Relaxed surfaces of Y2ThIr9 (R-3m)

Miller indices refer to the conventional cell with roughly a = 5.3 Å, c = 26.4 Å. A slab's termination, or an adsorbate's site, needn't be the most stable one. Unless it was free, the lattice is the bulk crystal's, which may come from another functional.

A (01-15) slab (54 Ir, 6 Th and 12 Y atoms), relaxed in RPBE:
72
Lattice="10.7161 0 0 2.679 11.7444 0 0 0 26.0964" pbc="T T F"
Ir 6.672 8.641 8.202
Ir 9.397 8.624 8.227
Th 2.665 11.414 8.209
Ir 4.049 8.688 8.316
Ir 12.023 8.669 8.335
Y 5.421 6.014 8.835
Y 10.646 6.02 8.849
Ir 5.438 10.865 8.906
Ir 10.632 10.858 8.919
Ir 2.584 1.724 9.414
Ir 8.13 1.757 9.439
Ir 2.734 4.195 9.603
Ir 8 4.243 9.578
Ir 2.705 7.062 9.875
Ir 8.012 7.194 9.941
Ir 8.032 9.916 10.033
Y 5.358 2.752 10.238
Y 10.718 2.766 10.353
Ir 2.679 9.624 10.38
Ir 1.341 0.061 11.033
Ir 9.373 0.065 11.034
Ir 3.992 0.181 11.026
Ir 6.719 0.178 11.027
Th 5.451 8.787 11.2
Th 10.617 8.781 11.22
Ir 1.33 5.493 11.488
Ir 4.032 5.466 11.528
Ir 6.682 5.489 11.516
Ir 9.373 5.513 11.494
Y 2.693 2.838 12.349
Y 8.023 2.859 12.335
Ir 2.669 7.51 12.662
Ir 8.039 7.513 12.679
Ir 8.027 10.287 12.728
Ir 2.689 10.308 12.895
Ir 5.358 1.289 13.048
Ir 10.716 1.289 13.048
Ir 10.706 4.014 13.201
Ir 5.368 4.035 13.368
Ir 5.356 6.809 13.417
Ir 10.726 6.812 13.435
Y 10.702 11.484 13.748
Y 5.372 11.463 13.762
Ir 4.022 8.809 14.603
Ir 6.714 8.833 14.58
Ir 12.065 8.829 14.608
Ir 9.363 8.856 14.568
Th 2.778 5.541 14.876
Th 7.944 5.535 14.896
Ir 3.997 2.4 15.069
Ir 6.724 2.396 15.07
Ir 1.343 2.513 15.063
Ir 9.375 2.516 15.063
Ir 10.716 4.698 15.716
Y 2.677 11.556 15.744
Y 8.037 11.57 15.859
Ir 5.363 4.406 16.063
Ir 5.384 7.128 16.156
Ir 10.69 7.26 16.222
Ir 5.395 10.079 16.518
Ir 10.661 10.127 16.494
Ir 2.587 0.821 16.658
Ir 8.132 0.853 16.682
Ir 2.763 3.464 17.177
Ir 7.957 3.457 17.19
Y 2.749 8.302 17.247
Y 7.974 8.308 17.262
Ir 9.346 5.634 17.781
Ir 1.372 5.653 17.761
Th 10.73 2.908 17.888
Ir 3.998 5.698 17.869
Ir 6.723 5.681 17.894

A (01-15) slab with H added as an adsorbate (1 H, 54 Ir, 6 Th and 12 Y atoms), relaxed in RPBE with the first 37 atoms held:
73
Lattice="10.7161 0 0 2.679 11.7444 0 0 0 26.0964" pbc="T T F"
Ir 6.672 8.641 6.952
Ir 9.397 8.624 6.977
Th 2.665 11.414 6.959
Ir 4.049 8.688 7.066
Ir 12.023 8.669 7.085
Y 5.421 6.014 7.585
Y 10.646 6.02 7.599
Ir 5.438 10.865 7.656
Ir 10.632 10.858 7.669
Ir 2.584 1.724 8.164
Ir 8.13 1.757 8.189
Ir 8 4.243 8.328
Ir 2.734 4.195 8.353
Ir 2.705 7.062 8.625
Ir 8.012 7.194 8.691
Ir 8.032 9.916 8.783
Y 5.358 2.752 8.988
Y 10.718 2.766 9.103
Ir 2.679 9.624 9.13
Ir 1.341 0.061 9.783
Ir 9.373 0.065 9.784
Ir 3.992 0.181 9.776
Ir 6.719 0.178 9.777
Th 5.451 8.787 9.95
Th 10.617 8.781 9.97
Ir 1.33 5.493 10.238
Ir 9.373 5.513 10.244
Ir 4.032 5.466 10.278
Ir 6.682 5.489 10.266
Y 2.693 2.838 11.099
Y 8.023 2.859 11.085
Ir 2.669 7.51 11.412
Ir 8.039 7.513 11.429
Ir 8.027 10.287 11.478
Ir 2.689 10.308 11.645
Ir 5.358 1.289 11.798
Ir 10.716 1.289 11.798
Ir 10.71 4.013 11.952
Ir 5.365 4.03 12.115
Ir 5.356 6.81 12.165
Ir 10.727 6.816 12.181
Y 5.372 11.462 12.523
Y 10.702 11.483 12.5
Ir 6.717 8.829 13.337
Ir 9.356 8.856 13.327
Ir 4.017 8.802 13.36
Ir 12.069 8.827 13.365
Th 2.774 5.538 13.623
Th 7.945 5.535 13.647
Ir 3.993 2.398 13.819
Ir 6.72 2.398 13.824
Ir 1.342 2.51 13.825
Ir 9.376 2.517 13.815
Ir 10.708 4.705 14.466
Y 2.683 11.559 14.491
Y 8.031 11.573 14.603
Ir 5.366 4.418 14.804
Ir 5.391 7.131 14.905
Ir 10.681 7.263 14.971
Ir 10.671 10.128 15.244
Ir 5.393 10.037 15.302
Ir 2.582 0.835 15.433
Ir 8.128 0.854 15.43
Ir 2.777 3.497 15.904
Ir 7.963 3.453 15.944
Y 2.75 8.303 16
Y 7.973 8.307 16.017
Ir 9.349 5.638 16.54
Ir 1.373 5.666 16.511
Th 10.738 2.908 16.632
Ir 4.007 5.703 16.626
Ir 6.729 5.68 16.645
H 5.392 11.188 16.653

A (01-15) slab with H added as an adsorbate (1 H, 54 Ir, 6 Th and 12 Y atoms), relaxed in RPBE with the first 37 atoms held:
73
Lattice="10.7161 0 0 2.679 11.7444 0 0 0 26.0964" pbc="T T F"
Ir 6.672 8.641 6.952
Ir 9.397 8.624 6.977
Th 2.665 11.414 6.959
Ir 4.049 8.688 7.066
Ir 12.023 8.669 7.085
Y 5.421 6.014 7.585
Y 10.646 6.02 7.599
Ir 5.438 10.865 7.656
Ir 10.632 10.858 7.669
Ir 2.584 1.724 8.164
Ir 8.13 1.757 8.189
Ir 8 4.243 8.328
Ir 2.734 4.195 8.353
Ir 2.705 7.062 8.625
Ir 8.012 7.194 8.691
Ir 8.032 9.916 8.783
Y 5.358 2.752 8.988
Y 10.718 2.766 9.103
Ir 2.679 9.624 9.13
Ir 1.341 0.061 9.783
Ir 9.373 0.065 9.784
Ir 3.992 0.181 9.776
Ir 6.719 0.178 9.777
Th 5.451 8.787 9.95
Th 10.617 8.781 9.97
Ir 1.33 5.493 10.238
Ir 9.373 5.513 10.244
Ir 4.032 5.466 10.278
Ir 6.682 5.489 10.266
Y 2.693 2.838 11.099
Y 8.023 2.859 11.085
Ir 2.669 7.51 11.412
Ir 8.039 7.513 11.429
Ir 8.027 10.287 11.478
Ir 2.689 10.308 11.645
Ir 5.358 1.289 11.798
Ir 10.716 1.289 11.798
Ir 10.699 4.012 11.949
Ir 5.368 4.026 12.108
Ir 5.355 6.816 12.164
Ir 10.752 6.825 12.185
Y 5.373 11.461 12.512
Y 10.705 11.48 12.495
Ir 6.722 8.84 13.347
Ir 9.368 8.832 13.298
Ir 4.016 8.8 13.355
Ir 12.068 8.871 13.426
Th 2.78 5.535 13.625
Th 7.953 5.525 13.65
Ir 4.001 2.399 13.825
Ir 6.728 2.395 13.816
Ir 1.347 2.503 13.81
Ir 9.38 2.509 13.821
Ir 10.724 4.683 14.468
Y 2.678 11.542 14.494
Y 8.036 11.56 14.615
Ir 5.366 4.418 14.786
Ir 5.39 7.13 14.908
Ir 10.695 7.234 14.945
Ir 5.382 10.077 15.27
Ir 10.516 10.078 15.344
Ir 2.591 0.818 15.407
Ir 8.169 0.828 15.396
Ir 2.752 3.45 15.937
Ir 7.962 3.442 15.939
Y 2.751 8.293 16.007
Y 8.007 8.312 16.025
Ir 1.37 5.645 16.513
Ir 9.343 5.62 16.523
Th 10.725 2.882 16.636
Ir 3.999 5.686 16.61
Ir 6.72 5.664 16.636
H 9.574 10.324 16.701

A (01-15) slab with CO added as an adsorbate (1 C, 54 Ir, 1 O, 6 Th and 12 Y atoms), relaxed in RPBE with the first 37 atoms held:
74
Lattice="10.7161 0 0 2.679 11.7444 0 0 0 26.0964" pbc="T T F"
Ir 6.672 8.641 6.952
Ir 9.397 8.624 6.977
Th 2.665 11.414 6.959
Ir 4.049 8.688 7.066
Ir 12.023 8.669 7.085
Y 5.421 6.014 7.585
Y 10.646 6.02 7.599
Ir 5.438 10.865 7.656
Ir 10.632 10.858 7.669
Ir 2.584 1.724 8.164
Ir 8.13 1.757 8.189
Ir 8 4.243 8.328
Ir 2.734 4.195 8.353
Ir 2.705 7.062 8.625
Ir 8.012 7.194 8.691
Ir 8.032 9.916 8.783
Y 5.358 2.752 8.988
Y 10.718 2.766 9.103
Ir 2.679 9.624 9.13
Ir 1.341 0.061 9.783
Ir 9.373 0.065 9.784
Ir 3.992 0.181 9.776
Ir 6.719 0.178 9.777
Th 5.451 8.787 9.95
Th 10.617 8.781 9.97
Ir 1.33 5.493 10.238
Ir 9.373 5.513 10.244
Ir 4.032 5.466 10.278
Ir 6.682 5.489 10.266
Y 2.693 2.838 11.099
Y 8.023 2.859 11.085
Ir 2.669 7.51 11.412
Ir 8.039 7.513 11.429
Ir 8.027 10.287 11.478
Ir 2.689 10.308 11.645
Ir 5.358 1.289 11.798
Ir 10.716 1.289 11.798
Ir 10.717 4.008 11.966
Ir 5.365 4.033 12.127
Ir 5.33 6.778 12.191
Ir 10.739 6.81 12.185
Y 10.669 11.489 12.498
Y 5.348 11.456 12.552
Ir 4.04 8.8 13.341
Ir 6.728 8.78 13.268
Ir 9.381 8.844 13.275
Ir 12.087 8.855 13.406
Th 7.963 5.527 13.661
Th 2.765 5.583 13.651
Ir 3.982 2.418 13.799
Ir 6.713 2.42 13.809
Ir 1.336 2.494 13.838
Ir 9.368 2.521 13.839
Ir 10.723 4.706 14.48
Y 13.301 11.587 14.542
Y 7.944 11.602 14.647
Ir 5.352 4.429 14.82
Ir 5.43 7.154 14.916
Ir 10.71 7.275 14.976
Ir 10.518 10.139 15.222
Ir 5.535 9.946 15.343
Ir 8.041 0.865 15.429
Ir 2.445 0.868 15.598
Ir 2.807 3.477 15.895
Ir 7.951 3.452 15.95
Y 8.035 8.312 16.036
Y 2.792 8.411 16.054
C 4.319 10.996 16.419
Ir 1.401 5.684 16.511
Ir 9.367 5.639 16.551
Ir 4.014 5.718 16.636
Ir 6.747 5.685 16.645
Th 10.738 2.949 16.666
O 3.142 10.664 16.884

A (01-12) slab (18 Ir, 2 Th and 4 Y atoms), relaxed in RPBE:
24
Lattice="5.3581 0 0 0 9.3643 0 0 0 22.9313" pbc="T T F"
Ir 0 8.258 7.884
Ir 1.404 1.218 7.966
Ir 3.954 1.218 7.966
Y 2.679 4.19 8.05
Ir 0 5.854 8.59
Ir 0 3.135 9.138
Th 2.679 7.915 9.182
Ir 0 0.366 10.04
Y 2.679 1.943 10.544
Ir 1.338 4.911 10.672
Ir 4.021 4.911 10.672
Ir 0 7.211 11.047
Ir 2.679 6.919 11.885
Ir 1.341 9.219 12.259
Ir 4.017 9.219 12.259
Y 0 2.823 12.387
Ir 2.679 4.4 12.891
Th 0 6.215 13.749
Ir 2.679 1.631 13.794
Ir 2.679 8.276 14.341
Y 0 0.576 14.881
Ir 1.275 3.548 14.966
Ir 4.083 3.548 14.966
Ir 2.679 5.872 15.047

A (01-12) slab with H added as an adsorbate (1 H, 36 Ir, 4 Th and 8 Y atoms), relaxed in RPBE with the first 24 atoms held:
49
Lattice="-10.7161 0 0 -5.3581 -9.3643 0 0 0 22.9313" pbc="T T F"
Ir -10.716 -1.106 6.634
Ir -5.358 -1.106 6.634
Ir -14.67 -8.147 6.716
Ir -12.12 -8.147 6.716
Ir -9.312 -8.147 6.716
Ir -6.762 -8.147 6.716
Y -13.395 -5.175 6.8
Y -8.037 -5.175 6.8
Ir -10.716 -3.51 7.34
Ir -5.358 -3.51 7.34
Ir -10.716 -6.229 7.888
Ir -5.358 -6.229 7.888
Th -8.037 -1.449 7.932
Th -2.679 -1.449 7.932
Ir -10.716 -8.999 8.79
Ir -5.358 -8.999 8.79
Y -13.395 -7.422 9.294
Y -8.037 -7.422 9.294
Ir -12.054 -4.453 9.422
Ir -9.379 -4.453 9.422
Ir -6.696 -4.453 9.422
Ir -4.021 -4.453 9.422
Ir -10.716 -2.153 9.797
Ir -5.358 -2.153 9.797
Ir -8.037 -2.441 10.63
Ir -2.679 -2.445 10.639
Ir -9.374 -0.141 11.006
Ir -6.7 -0.141 11.006
Ir -4.012 -0.147 11.02
Ir -1.346 -0.146 11.02
Y -10.72 -6.538 11.137
Y -5.354 -6.539 11.137
Ir -13.395 -4.96 11.638
Ir -8.037 -4.957 11.644
Ir -8.039 -7.703 12.499
Th -5.348 -3.151 12.494
Th -10.727 -3.149 12.495
Ir -13.395 -7.753 12.561
Ir -8.036 -1.092 13.09
Ir -2.678 -1.066 13.133
Y -10.69 -8.796 13.623
Y -5.386 -8.794 13.624
Ir -11.999 -5.82 13.709
Ir -9.447 -5.81 13.714
Ir -6.625 -5.811 13.714
Ir -4.073 -5.821 13.71
Ir -8.036 -3.493 13.801
Ir -2.679 -3.532 13.865
H -2.691 -1.871 14.703

A (01-12) slab with H added as an adsorbate (1 H, 36 Ir, 4 Th and 8 Y atoms), relaxed in RPBE with the first 24 atoms held:
49
Lattice="-10.7161 0 0 -5.3581 -9.3643 0 0 0 22.9313" pbc="T T F"
Ir -10.716 -1.106 6.634
Ir -5.358 -1.106 6.634
Ir -14.67 -8.147 6.716
Ir -12.12 -8.147 6.716
Ir -9.312 -8.147 6.716
Ir -6.762 -8.147 6.716
Y -13.395 -5.175 6.8
Y -8.037 -5.175 6.8
Ir -10.716 -3.51 7.34
Ir -5.358 -3.51 7.34
Ir -10.716 -6.229 7.888
Ir -5.358 -6.229 7.888
Th -8.037 -1.449 7.932
Th -2.679 -1.449 7.932
Ir -10.716 -8.999 8.79
Ir -5.358 -8.999 8.79
Y -13.395 -7.422 9.294
Y -8.037 -7.422 9.294
Ir -12.054 -4.453 9.422
Ir -9.379 -4.453 9.422
Ir -6.696 -4.453 9.422
Ir -4.021 -4.453 9.422
Ir -10.716 -2.153 9.797
Ir -5.358 -2.153 9.797
Ir -8.037 -2.418 10.617
Ir -2.679 -2.43 10.619
Ir -9.378 -0.15 11.033
Ir -6.697 -0.15 11.032
Ir -4.023 -0.137 11.02
Ir -1.335 -0.138 11.02
Y -10.706 -6.532 11.134
Y -5.368 -6.532 11.133
Ir -8.037 -4.964 11.623
Ir -13.395 -4.934 11.655
Ir -13.394 -7.618 12.398
Th -10.732 -3.137 12.496
Th -5.341 -3.136 12.497
Ir -8.037 -7.761 12.568
Ir -2.68 -1.089 13.093
Ir -8.036 -1.053 13.177
Y -10.788 -8.783 13.626
Y -5.281 -8.783 13.626
Ir -11.98 -5.792 13.718
Ir -9.434 -5.83 13.703
Ir -6.643 -5.83 13.703
Ir -4.097 -5.792 13.717
Ir -8.037 -3.51 13.752
Ir -2.679 -3.483 13.827
H -8.024 -0.65 14.749

A (01-12) slab with H added as an adsorbate (1 H, 36 Ir, 4 Th and 8 Y atoms), relaxed in RPBE with the first 24 atoms held:
49
Lattice="-10.7161 0 0 -5.3581 -9.3643 0 0 0 22.9313" pbc="T T F"
Ir -10.716 -1.106 6.634
Ir -5.358 -1.106 6.634
Ir -14.67 -8.147 6.716
Ir -12.12 -8.147 6.716
Ir -9.312 -8.147 6.716
Ir -6.762 -8.147 6.716
Y -13.395 -5.175 6.8
Y -8.037 -5.175 6.8
Ir -10.716 -3.51 7.34
Ir -5.358 -3.51 7.34
Ir -10.716 -6.229 7.888
Ir -5.358 -6.229 7.888
Th -8.037 -1.449 7.932
Th -2.679 -1.449 7.932
Ir -10.716 -8.999 8.79
Ir -5.358 -8.999 8.79
Y -13.395 -7.422 9.294
Y -8.037 -7.422 9.294
Ir -12.054 -4.453 9.422
Ir -9.379 -4.453 9.422
Ir -6.696 -4.453 9.422
Ir -4.021 -4.453 9.422
Ir -10.716 -2.153 9.797
Ir -5.358 -2.153 9.797
Ir -8.033 -2.449 10.638
Ir -2.683 -2.449 10.638
Ir -9.37 -0.156 10.993
Ir -1.346 -0.156 10.993
Ir -6.702 -0.14 11.011
Ir -4.014 -0.14 11.011
Y -5.358 -6.542 11.136
Y -10.716 -6.536 11.16
Ir -13.402 -4.952 11.654
Ir -8.03 -4.952 11.654
Ir -13.426 -7.733 12.537
Ir -8.006 -7.733 12.537
Th -10.716 -3.176 12.509
Th -5.358 -3.139 12.509
Ir -8.043 -1.083 13.091
Ir -2.673 -1.083 13.091
Y -10.716 -8.783 13.629
Y -5.358 -8.812 13.62
Ir -12.023 -5.841 13.742
Ir -9.41 -5.841 13.742
Ir -6.632 -5.811 13.711
Ir -4.084 -5.811 13.711
Ir -8.008 -3.479 13.813
Ir -2.709 -3.479 13.813
H -10.716 -5.702 14.973

A (01-12) slab with CO added as an adsorbate (1 C, 36 Ir, 1 O, 4 Th and 8 Y atoms), relaxed in RPBE with the first 24 atoms held:
50
Lattice="-10.7161 0 0 -5.3581 -9.3643 0 0 0 22.9313" pbc="T T F"
Ir -10.716 -1.106 6.634
Ir -5.358 -1.106 6.634
Ir -14.67 -8.147 6.716
Ir -12.12 -8.147 6.716
Ir -9.312 -8.147 6.716
Ir -6.762 -8.147 6.716
Y -13.395 -5.175 6.8
Y -8.037 -5.175 6.8
Ir -10.716 -3.51 7.34
Ir -5.358 -3.51 7.34
Ir -10.716 -6.229 7.888
Ir -5.358 -6.229 7.888
Th -8.037 -1.449 7.932
Th -2.679 -1.449 7.932
Ir -10.716 -8.999 8.79
Ir -5.358 -8.999 8.79
Y -13.395 -7.422 9.294
Y -8.037 -7.422 9.294
Ir -12.054 -4.453 9.422
Ir -9.379 -4.453 9.422
Ir -6.696 -4.453 9.422
Ir -4.021 -4.453 9.422
Ir -10.716 -2.153 9.797
Ir -5.358 -2.153 9.797
Ir -8.018 -2.454 10.634
Ir -2.672 -2.455 10.648
Ir -1.333 -0.089 10.944
Ir -9.344 -0.151 10.956
Ir -6.678 -0.162 11.05
Ir -3.981 -0.16 10.995
Y -5.366 -6.53 11.134
Y -10.738 -6.56 11.153
Ir -8.079 -4.968 11.644
Ir -13.401 -4.969 11.658
Ir -7.994 -7.727 12.492
Th -5.47 -3.162 12.543
Th -10.789 -3.147 12.503
Ir -13.376 -7.765 12.555
Ir -8.136 -1.117 13.075
Ir -2.558 -1.052 13.107
Y -5.305 -8.793 13.628
Y -10.625 -8.882 13.673
Ir -9.535 -5.863 13.696
Ir -4.175 -5.873 13.689
Ir -6.722 -5.808 13.739
Ir -12.089 -5.859 13.776
Ir -8.159 -3.517 13.809
Ir -2.718 -3.59 13.938
C -3.701 -1.92 14.409
O -4.904 -1.613 14.785

A (01-12) slab with CO added as an adsorbate (1 C, 36 Ir, 1 O, 4 Th and 8 Y atoms), relaxed in RPBE with the first 24 atoms held:
50
Lattice="-10.7161 0 0 -5.3581 -9.3643 0 0 0 22.9313" pbc="T T F"
Ir -10.716 -1.106 6.634
Ir -5.358 -1.106 6.634
Ir -14.67 -8.147 6.716
Ir -12.12 -8.147 6.716
Ir -9.312 -8.147 6.716
Ir -6.762 -8.147 6.716
Y -13.395 -5.175 6.8
Y -8.037 -5.175 6.8
Ir -10.716 -3.51 7.34
Ir -5.358 -3.51 7.34
Ir -10.716 -6.229 7.888
Ir -5.358 -6.229 7.888
Th -8.037 -1.449 7.932
Th -2.679 -1.449 7.932
Ir -10.716 -8.999 8.79
Ir -5.358 -8.999 8.79
Y -13.395 -7.422 9.294
Y -8.037 -7.422 9.294
Ir -12.054 -4.453 9.422
Ir -9.379 -4.453 9.422
Ir -6.696 -4.453 9.422
Ir -4.021 -4.453 9.422
Ir -10.716 -2.153 9.797
Ir -5.358 -2.153 9.797
Ir -8.029 -2.446 10.633
Ir -2.687 -2.446 10.633
Ir -6.705 -0.15 10.998
Ir -4.011 -0.15 10.998
Ir -9.371 -0.143 11.011
Ir -1.345 -0.143 11.011
Y -10.716 -6.561 11.123
Y -5.358 -6.563 11.216
Ir -13.36 -4.956 11.634
Ir -8.073 -4.956 11.634
Ir -13.376 -7.731 12.53
Ir -8.056 -7.731 12.53
Th -10.716 -3.155 12.489
Th -5.358 -3.224 12.518
Ir -8.03 -1.093 13.084
Ir -2.686 -1.093 13.084
Y -10.716 -8.804 13.618
Ir -11.993 -5.815 13.698
Ir -9.44 -5.815 13.698
Y -5.358 -8.905 13.759
Ir -6.718 -5.838 13.849
Ir -3.998 -5.838 13.849
Ir -8.079 -3.49 13.81
Ir -2.637 -3.49 13.81
C -5.358 -6.653 15.027
O -5.358 -7.646 15.798

A (01-12) slab with CO added as an adsorbate (1 C, 36 Ir, 1 O, 4 Th and 8 Y atoms), relaxed in RPBE with the first 24 atoms held:
50
Lattice="-10.7161 0 0 -5.3581 -9.3643 0 0 0 22.9313" pbc="T T F"
Ir -10.716 -1.106 6.634
Ir -5.358 -1.106 6.634
Ir -14.67 -8.147 6.716
Ir -12.12 -8.147 6.716
Ir -9.312 -8.147 6.716
Ir -6.762 -8.147 6.716
Y -13.395 -5.175 6.8
Y -8.037 -5.175 6.8
Ir -10.716 -3.51 7.34
Ir -5.358 -3.51 7.34
Ir -10.716 -6.229 7.888
Ir -5.358 -6.229 7.888
Th -8.037 -1.449 7.932
Th -2.679 -1.449 7.932
Ir -10.716 -8.999 8.79
Ir -5.358 -8.999 8.79
Y -13.395 -7.422 9.294
Y -8.037 -7.422 9.294
Ir -12.054 -4.453 9.422
Ir -9.379 -4.453 9.422
Ir -6.696 -4.453 9.422
Ir -4.021 -4.453 9.422
Ir -10.716 -2.153 9.797
Ir -5.358 -2.153 9.797
Ir -8.037 -2.428 10.617
Ir -2.679 -2.417 10.654
Ir -9.376 -0.138 11.009
Ir -6.697 -0.138 11.01
Y -10.72 -6.533 11.124
Y -5.354 -6.533 11.124
Ir -4.025 -0.153 11.053
Ir -1.333 -0.151 11.051
Ir -13.395 -4.982 11.611
Ir -8.037 -4.936 11.657
Ir -8.037 -7.605 12.364
Ir -13.394 -7.735 12.533
Th -10.684 -3.144 12.485
Th -5.39 -3.144 12.485
Ir -8.037 -1.087 13.094
Ir -2.675 -1.015 13.27
Y -10.754 -8.773 13.617
Y -5.316 -8.772 13.617
Ir -11.993 -5.821 13.694
Ir -9.454 -5.795 13.712
Ir -6.62 -5.795 13.713
Ir -4.08 -5.821 13.695
Ir -2.679 -3.552 13.74
Ir -8.037 -3.481 13.824
C -2.648 -0.776 15.097
O -2.627 -0.539 16.253

A (01-12) slab (36 Ir, 4 Th and 8 Y atoms), relaxed in RPBE with the first 24 atoms held:
48
Lattice="-10.7161 0 0 -5.3581 -9.3643 0 0 0 22.9313" pbc="T T F"
Ir -10.716 -1.106 6.634
Ir -5.358 -1.106 6.634
Ir -14.67 -8.147 6.716
Ir -12.12 -8.147 6.716
Ir -9.312 -8.147 6.716
Ir -6.762 -8.147 6.716
Y -13.395 -5.175 6.8
Y -8.037 -5.175 6.8
Ir -10.716 -3.51 7.34
Ir -5.358 -3.51 7.34
Ir -10.716 -6.229 7.888
Ir -5.358 -6.229 7.888
Th -8.037 -1.449 7.932
Th -2.679 -1.449 7.932
Ir -10.716 -8.999 8.79
Ir -5.358 -8.999 8.79
Y -13.395 -7.422 9.294
Y -8.037 -7.422 9.294
Ir -12.054 -4.453 9.422
Ir -9.379 -4.453 9.422
Ir -6.696 -4.453 9.422
Ir -4.021 -4.453 9.422
Ir -10.716 -2.153 9.797
Ir -5.358 -2.153 9.797
Ir -2.677 -2.45 10.637
Ir -8.035 -2.45 10.637
Ir -9.371 -0.148 11.006
Ir -6.699 -0.147 11.008
Ir -4.013 -0.149 11.006
Ir -1.341 -0.147 11.009
Y -10.718 -6.544 11.14
Y -5.361 -6.544 11.14
Ir -13.396 -4.969 11.641
Ir -8.04 -4.966 11.642
Ir -13.388 -7.736 12.544
Ir -8.032 -7.742 12.549
Th -10.717 -3.153 12.502
Th -5.357 -3.155 12.5
Ir -8.036 -1.094 13.091
Ir -2.678 -1.095 13.09
Y -10.708 -8.799 13.628
Y -5.342 -8.797 13.627
Ir -12.013 -5.82 13.724
Ir -9.459 -5.822 13.714
Ir -6.655 -5.82 13.723
Ir -4.101 -5.824 13.715
Ir -8.039 -3.496 13.801
Ir -2.681 -3.498 13.801

A (10-11) slab with H added as an adsorbate (1 H, 36 Ir, 4 Th and 8 Y atoms), relaxed in RPBE with the first 25 atoms held:
49
Lattice="9.3643 0 0 3.0658 10.2682 0 0 0 24.7615" pbc="T T F"
Ir 7.987 3.057 7.017
Ir 9.727 8.502 7.01
Th 0.044 0.023 7.06
Y 5.756 1.11 7.271
Y 7.367 6.174 7.333
Ir 1.033 2.603 8.045
Ir 2.565 7.554 8.229
Ir 2.757 0.618 8.488
Ir 5.147 8.203 8.48
Ir 3.562 3.082 8.566
Ir 4.43 5.728 8.572
Ir 7.713 8.954 8.596
Ir 6.17 3.702 8.806
Ir 8.754 4.384 9.239
Ir 9.471 6.973 9.242
Ir 8.131 1.787 9.295
Ir 1.969 5.086 9.319
Ir 10.297 9.504 9.346
Ir 3.539 10.015 9.738
Y 5.037 1.297 10.491
Y 6.566 6.423 10.523
Ir 5.959 9.397 10.687
Ir 4.224 4.333 10.796
Th 1.57 2.459 11.046
Th 3.029 7.351 11.216
Ir 9.744 5.476 11.466
Ir 7.997 0.409 11.577
Y 7.392 3.374 11.75
Y 8.914 8.515 11.764
Ir 4.123 10.052 12.511
Ir 3.665 0.297 12.918
Ir 2.627 4.718 12.95
Ir 4.511 2.839 13.031
Ir 5.208 5.425 13.008
Ir 5.824 8.041 13.024
Ir 7.79 6.065 13.376
Ir 6.26 0.845 13.687
Ir 9.543 4.057 13.676
Ir 10.387 6.733 13.686
Ir 8.823 1.596 13.79
Ir 11.202 9.179 13.775
Ir 2.064 2.247 14.047
Ir 3.568 7.148 14.197
Y 6.612 3.724 14.988
Y 8.144 8.612 14.976
Ir 4.252 1.297 15.246
Th 4.49 9.759 15.19
Ir 5.978 6.593 15.276
H 6.631 5.81 16.608

A (10-11) slab with H added as an adsorbate (1 H, 36 Ir, 4 Th and 8 Y atoms), relaxed in RPBE with the first 25 atoms held:
49
Lattice="9.3643 0 0 3.0658 10.2682 0 0 0 24.7615" pbc="T T F"
Ir 7.987 3.057 7.017
Ir 9.727 8.502 7.01
Th 0.044 0.023 7.06
Y 5.756 1.11 7.271
Y 7.367 6.174 7.333
Ir 1.033 2.603 8.045
Ir 2.565 7.554 8.229
Ir 2.757 0.618 8.488
Ir 5.147 8.203 8.48
Ir 3.562 3.082 8.566
Ir 4.43 5.728 8.572
Ir 7.713 8.954 8.596
Ir 6.17 3.702 8.806
Ir 8.754 4.384 9.239
Ir 9.471 6.973 9.242
Ir 8.131 1.787 9.295
Ir 1.969 5.086 9.319
Ir 10.297 9.504 9.346
Ir 3.539 10.015 9.738
Y 5.037 1.297 10.491
Y 6.566 6.423 10.523
Ir 5.959 9.397 10.687
Ir 4.224 4.333 10.796
Th 1.57 2.459 11.046
Th 3.029 7.351 11.216
Ir 9.742 5.478 11.468
Ir 8.017 0.414 11.577
Y 7.396 3.388 11.742
Y 8.933 8.526 11.773
Ir 4.149 10.097 12.553
Ir 3.71 0.289 12.913
Ir 2.641 4.713 12.948
Ir 5.853 8.021 12.947
Ir 4.525 2.839 13.023
Ir 5.207 5.425 13.086
Ir 7.814 6.126 13.395
Ir 6.263 0.868 13.714
Ir 9.545 4.081 13.689
Ir 10.415 6.738 13.681
Ir 8.808 1.621 13.776
Ir 11.208 9.208 13.781
Ir 2.034 2.238 14.002
Ir 3.573 7.21 14.183
Y 6.623 3.723 14.94
Y 8.243 8.651 15.035
Ir 4.215 1.29 15.249
Th 4.621 9.715 15.219
Ir 6.032 6.817 15.273
H 6.748 7.337 16.698

A (10-11) slab with CO added as an adsorbate (1 C, 36 Ir, 1 O, 4 Th and 8 Y atoms), relaxed in RPBE with the first 25 atoms held:
50
Lattice="9.3643 0 0 3.0658 10.2682 0 0 0 24.7615" pbc="T T F"
Ir 7.987 3.057 7.017
Ir 9.727 8.502 7.01
Th 0.044 0.023 7.06
Y 5.756 1.11 7.271
Y 7.367 6.174 7.333
Ir 1.033 2.603 8.045
Ir 2.565 7.554 8.229
Ir 2.757 0.618 8.488
Ir 5.147 8.203 8.48
Ir 3.562 3.082 8.566
Ir 4.43 5.728 8.572
Ir 7.713 8.954 8.596
Ir 6.17 3.702 8.806
Ir 8.754 4.384 9.239
Ir 9.471 6.973 9.242
Ir 8.131 1.787 9.295
Ir 1.969 5.086 9.319
Ir 10.297 9.504 9.346
Ir 3.539 10.015 9.738
Y 5.037 1.297 10.491
Y 6.566 6.423 10.523
Ir 5.959 9.397 10.687
Ir 4.224 4.333 10.796
Th 1.57 2.459 11.046
Th 3.029 7.351 11.216
Ir 9.732 5.482 11.454
Ir 7.994 0.414 11.567
Y 7.393 3.394 11.759
Y 8.907 8.513 11.764
Ir 4.107 10.041 12.471
Ir 3.607 0.315 13.004
Ir 4.469 2.84 13.004
Ir 2.618 4.767 12.978
Ir 5.224 5.41 13.029
Ir 5.823 8.031 12.972
Ir 6.254 0.877 13.492
Ir 7.787 6.126 13.518
Ir 9.492 4.1 13.69
Ir 10.365 6.752 13.693
Ir 8.856 1.604 13.768
Ir 11.195 9.192 13.767
Ir 2.053 2.354 13.987
Ir 3.551 7.17 14.198
Y 6.593 3.54 15.024
Y 8.208 8.816 14.991
Ir 5.949 6.769 15.235
Th 4.479 9.832 15.17
Ir 4.295 1.402 15.321
C 5.157 2.086 16.778
O 5.97 2.765 17.386
